Relaxed structures from a DFT study of the gas-phase abstraction IrF6 + SiCl3 → IrF5 + SiCl3F

They can include metastable forms and fragments. Learned potentials proposed many of the starting structures.

The products' complex (3 Cl, 6 F, 1 Ir and 1 Si atoms, triplet), relaxed in ωB97X-D3(BJ):
11
pbc="F F F"
Ir 0.99 -0.944 0.618
F 2.037 0.567 0.674
F -1.939 0.085 -1.69
F -0.203 -2.34 0.574
F 1.242 -1.197 2.468
F 2.434 -2.04 0.277
F 0.713 -0.67 -1.242
Cl -0.895 0.493 1.069
Si -1.442 1.281 -0.814
Cl 0.061 2.314 -1.587
Cl -2.997 2.452 -0.345
